Relaxed structures: amorphous SiO2/HfO2 with an oxide layer of 50% Ta and 50% Tm

Each slab has the added oxide between SiO2 below and HfO2 above. Learned potentials melted, quenched and relaxed it. DFT then relaxed only its middle, for up to 12 steps.

A slab (Hf24O112Si24Ta4Tm4), relaxed in r2SCAN:
168
Lattice="10.5 0 0 0 10.5 0 0 0 30" pbc="T T F"
O 3.967 4.629 5.445
O 3.258 1.998 5.681
O 1.226 3.705 5.737
O 4.621 7.228 5.778
Si 2.859 3.557 6.04
O 6.643 5.344 6.108
Si 5.016 5.669 6.192
O 6.356 9.007 6.443
O 9.648 1.973 6.509
O 9.304 4.615 6.488
O 8.404 7.239 6.546
O 3.869 9.921 6.497
Si 10.417 3.417 6.719
Si 4.815 8.59 6.712
O 8.76 9.915 6.67
Si 3.644 0.997 6.927
Si 8.084 5.656 6.873
Si 7.81 8.662 7.075
Si 8.967 0.831 7.457
O 5.014 1.647 7.516
O 2.965 3.715 7.652
O 4.716 5.544 7.77
O 7.546 1.38 8.016
O 2.458 1.23 8.069
O 0.539 3.223 8.238
O 4.599 8.04 8.242
O 2.336 6.853 8.426
O 8.011 5.58 8.502
Si 2.073 2.758 8.604
Si 6.07 1.26 8.663
Si 3.93 6.607 8.668
O 7.625 8.585 8.708
O 9.85 0.458 8.752
O 5.637 10.237 9.031
O 10.43 6.488 9.226
O 0.984 8.976 9.317
Si 1.238 7.394 9.494
Si 8.971 5.964 9.748
O 6.033 2.2 9.966
Si 10.462 10.092 9.96
O 2.42 2.912 10.168
O 4.213 6.235 10.218
Si 7.85 8.54 10.285
Si 5.151 9.662 10.504
O 8.077 6.99 10.628
O 9.194 9.329 10.657
O 3.957 8.633 10.818
O 9.343 4.901 10.916
O 1.826 7.189 11.021
O 0.636 0.457 11.127
O 6.552 9.051 11.108
O 4.603 0.446 11.307
Si 3.438 7.162 11.308
Si 5.514 1.789 11.46
Si 2.94 3.314 11.663
O 4.494 2.928 11.947
O 2.849 4.889 11.955
O 6.7 1.374 12.425
Si 9.387 5.318 12.483
O 9.476 6.971 12.839
O 2.031 2.667 12.887
O 3.741 7.11 12.922
Tm 0.536 1.105 13.039
O 0.13 4.682 13.224
O 8.067 4.656 13.185
O 9.339 9.851 13.308
O 9.197 2.154 13.598
Tm 2.025 4.995 13.824
Tm 7.706 0.603 14.018
Ta 9.951 8.275 14.079
Si 8.394 3.446 14.215
Si 4.394 7.61 14.319
O 6.034 7.736 14.262
O 1.01 9.654 14.507
O 6.939 2.729 14.62
O 0.899 6.96 14.732
O 3.81 9.114 14.702
O 8.472 8.155 15.265
O 3.923 6.557 15.451
O 9.006 3.973 15.579
Si 6.996 7.498 15.58
O 4.472 3.281 15.694
Ta 2.437 9.768 15.824
Si 5.899 2.561 15.86
O 8.714 0.795 16.019
O 2.458 1.108 16.039
O 5.827 0.915 16.092
O 1.898 4.656 16.136
O 7.041 5.98 16.088
Ta 1.049 6.332 16.597
O 6.144 8.258 16.774
O 1.521 8.347 16.88
O 9.788 6.143 16.956
Hf 2.933 2.915 17.084
O 6.597 3.308 17.134
Tm 5.069 5.892 17.164
Hf 8.494 4.619 17.359
O 3.573 9.549 17.495
Hf 5.576 10.019 17.573
Ta 8.808 1.099 17.798
O 9.375 2.908 17.977
O 1.459 2.736 18.255
O 7.486 10.17 18.291
O 4.245 1.811 18.442
O 4.055 4.343 18.351
O 1.526 6.36 18.431
O 10.362 0.358 18.489
O 6.904 5.226 18.607
O 4.014 6.973 18.737
Hf 2.407 8.296 18.866
O 7.344 1.917 19.14
Hf 5.73 3.226 19.131
O 9.718 4.889 19.421
O 0.404 8.37 19.582
O 5.281 10.059 19.632
Hf 0.387 3.2 19.803
O 2.326 9.941 20.046
Hf 0.302 6.406 20.227
Hf 7.066 0.313 20.319
Hf 3.645 0.9 20.256
Hf 3.589 5.603 20.252
O 1.756 4.696 20.412
Hf 7.102 6.103 20.422
Hf 0.075 10.278 20.41
O 5.455 4.627 20.582
O 9.578 1.921 20.703
O 8.739 9.801 20.671
O 5.477 1.895 20.798
O 2.035 1.994 20.778
O 8.909 6.992 20.81
O 2.299 7.196 20.772
O 5.689 7.291 20.801
O 0.311 0.711 22.417
O 3.816 0.712 22.422
O 7.312 0.714 22.42
O 0.314 5.961 22.418
O 3.815 5.962 22.42
O 7.309 5.962 22.422
O 0.315 3.237 22.613
O 3.816 3.239 22.613
O 7.31 3.24 22.614
O 0.313 8.489 22.612
O 3.816 8.488 22.613
O 7.311 8.49 22.612
Hf 2.066 2.123 22.9
Hf 5.563 2.122 22.904
Hf 9.062 2.123 22.902
Hf 2.064 7.374 22.899
Hf 5.564 7.372 22.903
Hf 9.063 7.374 22.901
Hf 0.315 4.709 24.001
Hf 3.815 4.708 24.004
Hf 7.312 4.708 24.006
Hf 0.314 9.961 24.002
Hf 3.816 9.958 24.004
Hf 7.314 9.959 24.004
O 2.06 0.754 24.374
O 5.567 0.752 24.38
O 9.066 0.753 24.377
O 2.067 3.561 24.427
O 5.562 3.558 24.435
O 9.063 3.559 24.428
O 2.061 6.003 24.371
O 5.563 6.001 24.378
O 9.065 6 24.372
O 2.066 8.813 24.425
O 5.564 8.81 24.431
O 9.063 8.811 24.428

A slab (Hf24O112Si24Ta4Tm4), relaxed in r2SCAN:
168
Lattice="10.5 0 0 0 10.5 0 0 0 30" pbc="T T F"
O 2.502 4.258 5.361
O 5.231 5.897 5.583
O 10.445 3.09 5.78
Si 3.899 4.96 6.011
O 7.493 2.953 6.205
O 7.966 6.501 6.24
O 4.702 3.563 6.338
Si 1.437 3.488 6.374
Si 9.06 3.06 6.72
Si 6.396 6.218 6.727
O 0.376 6.528 6.753
O 2.119 2.193 7.038
O 3.147 6.063 6.983
Si 6.14 3.351 7.087
Si 9.309 6.097 7.123
O 9.16 4.525 7.364
O 5.918 7.503 7.583
O 1.319 4.409 7.734
O 6.425 4.864 7.664
Si 1.668 5.991 7.673
O 9.197 1.808 7.753
O 5.834 2.175 8.157
O 5.696 10.062 8.322
O 3.481 0.656 8.403
Si 2.323 1.757 8.591
O 9.209 6.753 8.571
Si 6.169 8.598 8.743
Si 5.029 0.92 8.822
O 7.749 8.847 8.934
O 0.892 1.212 9.112
Si 9.854 1.72 9.236
O 1.892 6.64 9.153
O 3.01 2.786 9.722
Si 8.639 7.739 9.665
O 9.886 3.148 9.886
O 5.54 8.03 10.13
O 9.079 0.688 10.183
O 9.895 8.621 10.281
O 4.941 1.19 10.438
Si 2.404 7.329 10.512
O 2.657 8.976 10.645
O 10.196 5.499 10.825
O 7.735 4.171 10.896
Si 4.05 2.458 10.974
Si 9.369 4.169 10.986
O 8.004 7.096 10.959
O 3.692 6.574 11.1
Si 9.59 9.997 11.106
O 5.162 3.551 11.405
Si 5.177 7.178 11.469
O 1.278 7.471 11.754
Si 6.481 4.357 11.902
O 0.518 10.185 11.853
O 5.993 5.885 11.972
Si 1.733 9.105 12.018
O 8.374 9.684 12.138
Tm 9.711 6.962 12.157
O 3.107 2.22 12.29
O 9.749 3.678 12.498
O 5.163 8.145 12.771
O 7.065 3.924 13.37
O 2.26 9.099 13.495
Si 2.426 2.558 13.72
O 1.513 3.896 13.781
Si 10.453 4.29 13.818
Si 8.464 9.556 13.757
O 9.611 8.365 13.901
O 10.328 5.9 14.043
Si 5.46 8.8 14.22
O 1.515 1.345 14.281
O 8.962 0.411 14.368
O 7.118 8.865 14.41
O 4.717 10.172 14.425
Si 7.79 3.805 14.818
O 3.607 2.777 14.855
O 9.488 3.505 14.934
Tm 2.769 10.241 15.168
Ta 0.175 7.697 15.426
O 7.269 2.412 15.467
O 5.066 7.769 15.509
Tm 10.292 1.107 15.729
O 7.513 5.12 15.671
O 0.54 9.502 15.819
O 1.974 6.995 15.857
O 9.271 7.335 16.484
Tm 7.026 6.914 16.597
Ta 3.363 2.839 16.747
O 2.326 1.318 16.873
O 2.124 4.17 16.933
Ta 3.594 7.3 16.889
O 5.763 0.097 16.975
O 8.642 0.603 17.06
Ta 6.914 1.505 17.075
O 2.812 9.089 17.062
O 5.3 2.817 17.244
O 5.055 5.816 17.182
O 2.884 6.352 18.397
O 0.253 0.672 18.526
O 7.439 3.136 18.516
O 7.371 5.769 18.514
O 4.501 8.161 18.495
O 7.312 8.498 18.535
Hf 5.649 4.497 18.638
O 0.121 3.375 18.723
O 0.124 5.881 18.705
O 0.192 8.688 18.738
O 3.624 3.497 18.826
Hf 1.899 10.017 18.752
O 3.782 0.432 18.871
O 7.16 0.573 18.94
Hf 9.044 9.98 18.915
Hf 1.789 4.67 18.984
Hf 5.489 9.896 19.032
Hf 9.031 4.678 19.107
O 5.382 6.039 20.09
Hf 0.256 2.003 20.208
Hf 3.699 7.208 20.201
Hf 0.229 7.295 20.198
Hf 7.2 7.261 20.168
Hf 3.732 1.963 20.275
Hf 7.219 2.02 20.342
O 1.946 0.897 20.392
O 9.052 0.882 20.425
O 2.149 8.701 20.418
O 5.609 3.423 20.539
O 8.931 6.146 20.51
O 5.463 0.889 20.614
O 1.942 6.103 20.58
O 8.916 8.68 20.634
O 1.91 3.412 20.679
O 8.917 3.442 20.707
O 5.541 8.617 20.705
O 0.233 2.295 22.335
O 3.731 2.295 22.335
O 7.233 2.297 22.334
O 0.234 7.545 22.337
O 3.732 7.545 22.338
O 7.236 7.546 22.337
O 0.239 4.822 22.532
O 3.737 4.822 22.531
O 7.238 4.824 22.529
O 0.237 10.071 22.531
O 3.736 10.071 22.531
O 7.237 10.072 22.528
Hf 1.987 3.707 22.821
Hf 5.488 3.708 22.819
Hf 8.988 3.709 22.819
Hf 1.986 8.957 22.823
Hf 5.487 8.959 22.82
Hf 8.986 8.958 22.821
Hf 0.237 1.044 23.919
Hf 3.738 1.044 23.919
Hf 7.238 1.045 23.917
Hf 0.239 6.293 23.921
Hf 3.739 6.292 23.921
Hf 7.239 6.293 23.92
O 1.984 2.337 24.294
O 5.484 2.338 24.29
O 8.984 2.338 24.29
O 1.99 5.145 24.346
O 5.49 5.146 24.345
O 8.988 5.147 24.345
O 1.984 7.587 24.296
O 5.485 7.588 24.293
O 8.987 7.588 24.294
O 1.988 10.396 24.345
O 5.489 10.397 24.344
O 8.987 10.396 24.345

A slab (Hf24O112Si24Ta4Tm4), relaxed in r2SCAN:
168
Lattice="10.5 0 0 0 10.5 0 0 0 29" pbc="T T F"
O 4.016 4.548 5.136
O 9.2 5.596 5.208
O 5.059 8.904 5.217
O 6.581 5.103 5.342
O 1.372 5.433 5.255
O 3.246 7.139 5.316
O 7.426 7.683 5.381
O 5.934 2.507 5.5
O 7.062 10.428 5.454
O 8.515 2.015 5.603
O 2.529 9.743 5.594
Si 2.9 5.617 5.723
O 0.161 3.307 5.776
Si 5.436 4.038 5.808
Si 7.759 6.128 5.79
O 0.315 0.647 5.906
Si 0.003 4.905 5.929
Si 3.629 8.592 5.888
Si 6.535 8.962 5.883
Si 7.073 1.446 6.034
Si 9.963 1.967 6.306
Si 1.467 10.311 6.679
O 2.956 5.472 7.349
O 5.168 4.098 7.423
O 7.894 6.068 7.402
O 0.84 8.974 7.398
O 10.377 5.223 7.528
O 3.792 8.636 7.524
O 6.391 8.9 7.522
O 7.075 1.338 7.652
O 2.117 0.875 7.753
O 9.82 1.981 7.926
O 5.305 6.587 7.882
Si 4.356 5.309 8.147
O 4.625 1.343 8.232
Si 5.158 8.145 8.265
Si 9.157 5.873 8.381
O 9.543 7.405 8.815
Si 10.433 8.77 8.763
Si 3.173 1.078 8.927
Si 6.095 1.534 8.9
O 9.586 10.154 9.108
Si 9.818 1.279 9.39
O 8.659 4.771 9.466
O 6.405 2.976 9.676
O 4.141 5.068 9.697
O 2.917 2.348 9.823
O 5.335 8.487 9.835
O 3.128 10.187 9.805
O 1.02 8.485 9.908
O 6.353 0.408 10.055
Si 7.854 3.587 10.237
O 0.663 1.289 10.316
O 8.766 2.219 10.254
Si 2.247 9.138 10.672
Si 5.879 9.599 10.87
Tm 3.817 3.624 11.109
O 3.146 7.91 11.211
O 7.492 4.387 11.635
Si 1.345 1.082 11.783
O 7.055 8.893 11.777
O 1.615 9.97 11.926
O 4.78 10.101 11.977
O 5.283 6.079 12.115
O 2.625 5.001 12.239
O 2.93 1.519 12.308
Ta 3.429 6.578 12.519
Si 6.269 4.869 12.598
O 5.346 3.523 12.717
O 0.433 1.751 12.872
Si 3.922 0.438 13.051
Si 7.431 9.152 13.331
O 1.772 7.501 13.428
O 7.631 0.268 13.463
O 8.867 8.501 13.86
O 4.83 1.205 14.137
O 6.64 5.186 14.169
O 3.354 9.832 14.185
O 3.899 6.84 14.382
O 6.242 8.753 14.387
Tm 5.991 3.007 14.737
Tm 0.12 1.411 14.849
O 8.423 2.38 14.839
Si 7.873 0.894 14.936
Ta 2.321 8.292 14.949
O 0.864 9.721 15.008
Tm 5.903 6.877 15.382
O 9.036 -0.001 15.629
Ta 9.672 8.676 15.614
O 6.566 0.923 15.84
Hf 4.875 10.299 15.801
O 0.806 7.576 16.104
O 4.687 3.583 16.168
O 8.066 7.719 16.177
O 4.052 8.38 16.207
O 1.063 2.454 16.272
O 3.861 0.942 16.946
O 5.999 6.727 17.702
O 9.717 9.149 17.727
O 5.898 9.358 17.837
Hf 4.426 2.699 17.86
O 9.338 1.434 17.964
O 6.542 3.975 17.968
O 2.611 6.551 17.96
Hf 0.641 2.716 18.1
O 9.428 3.904 18.066
O 9.598 6.704 18.135
O 2.501 9.101 18.134
O 6.242 1.602 18.216
O 2.561 3.566 18.194
Hf 7.825 7.756 18.221
Hf 0.906 7.716 18.338
Hf 4.245 7.87 18.282
Ta 7.863 2.598 18.579
O 0.969 1.055 19.265
Hf 9.595 10.439 19.409
Hf 6.012 0.053 19.505
Hf 2.637 5.126 19.489
Hf 6.048 5.237 19.469
O 4.208 1.109 19.579
Hf 9.617 5.274 19.566
Hf 2.623 10.45 19.578
O 4.37 6.375 19.708
O 7.741 6.35 19.703
O 0.915 6.327 19.807
O 7.872 9.127 19.783
O 7.893 1.155 19.938
O 4.473 3.848 19.851
O 0.758 3.856 19.965
O 0.698 9.073 19.974
O 4.376 9.077 19.979
O 7.874 3.815 20.067
O 2.589 4.973 21.626
O 6.091 4.974 21.625
O 9.589 4.973 21.625
O 2.588 10.225 21.638
O 6.091 10.224 21.635
O 9.587 10.224 21.64
O 2.589 2.444 21.825
O 6.086 2.445 21.826
O 9.587 2.445 21.826
O 2.589 7.699 21.83
O 6.088 7.697 21.829
O 9.589 7.698 21.83
Hf 0.839 3.559 22.107
Hf 4.338 3.558 22.109
Hf 7.837 3.56 22.108
Hf 0.839 8.812 22.122
Hf 4.339 8.81 22.12
Hf 7.838 8.811 22.121
Hf 2.588 0.975 23.22
Hf 6.088 0.973 23.219
Hf 9.587 0.977 23.221
Hf 2.588 6.22 23.212
Hf 6.088 6.22 23.212
Hf 9.588 6.219 23.212
O 0.838 2.121 23.637
O 4.336 2.119 23.64
O 7.836 2.12 23.638
O 0.838 4.924 23.582
O 4.339 4.924 23.582
O 7.841 4.925 23.582
O 0.838 7.365 23.641
O 4.337 7.364 23.642
O 7.836 7.365 23.64
O 0.839 10.179 23.597
O 4.342 10.176 23.594
O 7.836 10.178 23.596

A slab (Hf24O112Si24Ta4Tm4), relaxed in r2SCAN:
168
Lattice="10.5 0 0 0 10.5 0 0 0 30" pbc="T T F"
O 6.726 3.791 5.395
O 4.233 2.712 5.465
O 1.91 1.123 5.855
O 9.252 4.657 5.891
Si 5.255 3.833 6.08
O 4.84 5.424 6.059
O 0.233 6.815 6.208
O 0.331 9.541 6.23
Si 3.357 1.663 6.381
Si 7.985 3.82 6.423
O 4.16 0.255 6.609
O 8.288 2.269 6.742
O 8.543 8.26 6.684
Si 10.364 5.351 6.847
Si 10.164 8.204 6.843
Si 1.011 0.326 6.956
O 1.026 4.237 6.99
O 6.202 9.382 7.083
O 4.175 7.852 7.215
Si 4.406 6.244 7.425
Si 4.647 9.438 7.462
O 10.489 1.35 7.661
O 2.946 2.609 7.662
O 5.408 3.419 7.677
Si 7.622 9.087 7.737
O 7.623 4.59 7.813
O 3.037 5.492 7.815
Si 8.918 1.454 7.98
Si 2.288 4.052 7.991
O 8.337 10.475 8.073
O 1.908 10.267 8.18
O 9.9 5.67 8.379
O 10.433 8.205 8.457
O 5.475 5.844 8.633
Si 6.268 4.406 8.666
O 4.267 9.809 9.003
O 7.386 8.302 9.122
O 8.599 2.178 9.377
Si 10.288 6.881 9.385
Si 2.71 9.709 9.438
O 2.23 4.012 9.624
O 6.277 1.043 10.067
O 6.577 3.709 10.065
O 2.739 8.289 10.182
Si 7.254 2.244 10.344
O 1.011 6.607 10.379
O 9.138 7.09 10.497
Si 7.624 7.603 10.535
O 2.447 0.314 10.601
O 6.701 6.303 10.786
Si 3.131 4.093 10.996
O 4.172 5.398 11.125
Tm 4.584 0.822 11.254
O 3.986 2.785 11.257
Si 1.728 7.701 11.336
O 0 0.989 11.723
O 7.32 8.671 11.686
Si 5.536 5.912 11.84
Si 1.333 0.164 11.854
O 0.995 9.062 11.854
O 7.392 2.305 12.05
O 2.033 4.344 12.175
O 5.16 9.903 12.649
O 2.186 6.941 12.666
O 6.127 4.683 12.755
O 5.361 7.242 12.752
Si 6.156 8.685 12.845
O 2.303 0.727 13.026
Si 7.126 3.513 13.22
Si 2.069 5.457 13.338
Tm 9.411 1.527 13.393
O 8.71 3.77 13.455
O 0.737 5.276 14.235
O 7.052 8.832 14.192
O 3.377 5.309 14.278
Si 2.203 1.674 14.386
O 0.696 2.412 14.354
O 3.476 2.66 14.419
O 9.631 10.261 14.533
O 6.335 2.994 14.593
Ta 4.571 4.133 15.148
Ta 9.922 4.21 15.114
O 8.673 5.551 15.419
O 5.697 5.622 15.484
O 2.218 0.658 15.63
O 8.841 2.459 15.569
Ta 8.261 9.165 15.623
Tm 0.437 10.457 16.283
O 7.9 0.251 16.433
O 9.931 8.561 16.463
Ta 7.243 2.188 16.666
Hf 7.22 5.956 16.709
O 7.368 7.918 16.733
O 5.591 1.303 16.91
O 3.98 3.966 16.88
O 10.447 4.172 16.866
O 6.773 3.944 17.257
O 8.146 2.073 18.404
O 8.636 5.982 18.359
O 3.468 9.503 18.545
O 0.72 10.035 18.474
O 6.02 6.219 18.556
Tm 9.856 7.916 18.629
Hf 4.812 0.656 18.699
Hf 4.718 4.527 18.694
O 0.733 6.128 18.683
O 3.514 6.276 18.67
O 5.988 9.494 18.71
O 0.42 2.569 18.848
Hf 10.053 4.513 18.826
O 8.717 9.771 18.805
O 5.351 2.628 19.09
Hf 4.634 7.91 19.11
Hf 9.722 0.904 19.29
O 3.092 1.109 19.822
O 3.116 4.191 19.921
O 8.432 4.209 20.146
Hf 2.064 6.202 20.146
Hf 2.023 9.666 20.063
Hf 1.89 2.643 20.249
Hf 7.062 2.624 20.213
Hf 7.374 6.056 20.161
Hf 7.327 9.552 20.233
O 8.411 7.759 20.307
O 0.725 8.011 20.482
O 3.213 7.959 20.531
O 5.876 0.744 20.578
O 5.918 4.507 20.617
O 0.692 0.818 20.735
O 8.383 0.97 20.716
O 0.68 4.458 20.652
O 5.918 7.816 20.684
O 1.823 2.645 22.311
O 7.072 2.647 22.31
O 1.82 6.135 22.312
O 7.071 6.137 22.312
O 1.818 9.636 22.308
O 7.068 9.641 22.306
O 4.545 2.638 22.511
O 9.793 2.639 22.505
O 4.543 6.135 22.511
O 9.793 6.138 22.508
O 4.54 9.633 22.505
O 9.791 9.639 22.499
Hf 0.406 0.889 22.79
Hf 5.654 0.885 22.792
Hf 0.409 4.388 22.794
Hf 5.659 4.387 22.798
Hf 0.405 7.888 22.791
Hf 5.654 7.885 22.794
Hf 3.07 2.635 23.898
Hf 8.32 2.637 23.894
Hf 3.069 6.133 23.899
Hf 8.32 6.138 23.897
Hf 3.068 9.631 23.895
Hf 8.319 9.637 23.89
O 1.772 0.889 24.264
O 4.213 0.88 24.317
O 7.023 0.891 24.264
O 9.465 0.885 24.315
O 1.776 4.388 24.272
O 4.218 4.383 24.324
O 7.026 4.391 24.273
O 9.468 4.386 24.318
O 1.772 7.885 24.267
O 4.213 7.885 24.322
O 7.024 7.892 24.265
O 9.465 7.891 24.316

A slab (Hf24O112Si24Ta4Tm4), relaxed in r2SCAN:
168
Lattice="10.5 0 0 0 10.5 0 0 0 30" pbc="T T F"
O 2.177 1.953 5.167
O 4.917 3.121 5.429
O 10.025 1.533 5.585
O 7.594 2.522 5.681
O 1.139 9.95 5.687
O 7.888 10.375 5.814
Si 1.027 1.058 5.945
Si 3.613 2.255 5.94
O 4.228 0.771 6.114
Si 8.544 1.323 6.229
O 7.317 7.693 6.211
Si 6.32 3.353 6.266
O 6.665 4.953 6.273
O 0.892 7.412 6.425
O 9.104 5.886 6.546
O 3.289 8.769 6.565
Si 1.653 8.799 6.734
O 0.946 4.78 6.768
Si 7.343 9.203 6.814
Si 7.544 6.204 6.853
Si 0.102 6.146 7.075
Si 4.272 9.977 7.083
O 3.107 3.1 7.24
O 5.803 9.532 7.206
O 1.308 1.248 7.551
O 6.145 2.661 7.744
Si 2.081 4.221 7.775
O 8.712 1.345 7.874
O 3.034 5.487 8.131
O 8.376 9.32 8.094
O 1.35 9.315 8.275
O 7.179 6.339 8.432
O 3.615 0.023 8.468
Si 2.012 0.276 8.662
O 10.498 6.438 8.655
Si 8.544 0.18 8.998
Si 6.403 3.355 9.213
O 1.464 3.726 9.195
O 7.981 3.937 9.342
O 5.109 4.305 9.343
Si 3.976 5.455 9.431
O 4.719 6.874 9.396
Si 6.309 6.88 9.677
O 7.294 0.32 9.975
O 9.79 10.429 9.983
O 1.58 0.925 10.095
O 6.566 8.404 10.061
Si 0.122 6.762 10.23
O 6.633 2.573 10.65
Si 1.63 4.332 10.706
O 3.036 5.204 10.729
O 9.116 7.277 10.675
Si 8.176 3.216 10.832
Si 0.128 0.999 10.873
O 9.528 2.272 10.941
O 1.217 7.777 10.857
O 0.373 5.332 10.965
O 6.522 5.933 10.951
Si 6.68 9.715 10.955
O 5.377 10.332 11.581
O 1.686 3.229 11.83
O 8.029 4.2 12.129
Si 8.717 7.818 12.119
O 7.735 9.171 12.177
O 0.464 0.373 12.362
Si 6.914 5.376 12.411
Hf 1.714 8.31 12.735
O 3.427 9.158 12.732
O 7.753 6.758 12.985
O 10.012 8.155 13.005
Si 4.51 10.367 12.979
O 3.728 1.229 13.204
O 5.649 5.079 13.329
Tm 2.097 2.351 13.62
O 2.075 6.66 13.774
O 10.285 2.293 13.994
O 5.56 10.009 14.139
Hf 10.394 0.221 14.326
O 9.795 4.941 14.344
Tm 6.798 8.421 14.368
Tm 3.852 5.532 14.478
O 1.108 9.163 14.691
Tm 0.008 6.81 14.841
Si 9.618 3.484 14.91
O 5.114 7.252 14.886
O 2.675 3.676 15.288
O 8.712 8.028 15.386
O 1.41 1.065 15.495
O 8.2 2.931 15.485
O 8.893 0.219 15.68
O 10.411 3.296 16.4
O 6.535 8.666 16.629
O 3.411 9.038 16.558
O 3.846 6.045 16.673
Ta 4.79 7.85 16.681
O 0.16 6.416 16.831
Hf 1.875 2.877 16.94
Hf 1.768 10.078 16.904
Hf 8.861 1.817 16.995
Ta 8.671 8.896 17.06
O 10.496 9.186 17.189
O 2.951 1.185 17.596
O 0.246 1.347 17.879
O 8.17 0.004 18.146
O 7.257 2.42 18.137
O 1.64 4.428 18.274
O 3.751 3.331 18.389
Hf 0.139 5.698 18.543
O 4.876 7.4 18.542
O 8.718 7.599 18.45
O 5.768 4.961 18.561
Hf 3.627 5.453 18.605
O 8.815 4.652 18.806
O 2.008 6.857 18.933
O 1.761 9.851 19.046
O 5.061 0.241 19.085
Ta 7.118 3.997 19.223
Ta 3.794 1.667 19.303
Hf 6.954 0.711 19.653
Hf 0.278 0.658 19.757
O 1.948 1.916 20.03
O 5.601 2.495 19.979
O 8.921 1.746 20.069
Hf 1.721 8.211 20.317
Hf 5.252 7.946 20.419
Hf 8.669 7.925 20.418
O 7.025 9.207 20.367
O 10.468 6.544 20.523
O 10.271 9.264 20.501
O 4.022 6.099 20.562
O 7.147 6.476 20.642
O 3.558 8.794 20.788
O 7.25 3.849 21.27
O 0.175 3.807 21.454
O 3.634 3.762 21.526
O 3.813 1.313 21.66
O 7.062 1.271 21.736
O 0.21 1.306 21.779
Hf 8.998 2.722 21.9
Hf 1.912 2.805 21.969
Hf 5.374 2.811 22.016
O 1.898 7.223 22.33
O 5.4 7.222 22.325
O 8.912 7.219 22.329
Hf 0.17 5.685 22.529
Hf 3.67 5.689 22.527
Hf 7.175 5.686 22.527
O 1.919 4.7 23.026
O 5.42 4.702 23.024
O 8.918 4.696 23.034
O 1.903 9.793 23.007
O 5.408 9.795 22.995
O 8.903 9.789 23.01
Hf 3.65 0.394 23.544
Hf 0.149 0.392 23.554
Hf 7.151 0.394 23.556
O 1.909 1.73 23.709
O 5.407 1.73 23.711
O 8.91 1.726 23.727
Hf 1.906 8.125 24.136
Hf 5.406 8.13 24.131
Hf 8.909 8.122 24.137
O 0.16 6.871 24.274
O 3.659 6.875 24.268
O 7.16 6.877 24.265
O 3.662 9.316 24.847
O 0.155 9.312 24.856
O 7.149 9.315 24.856
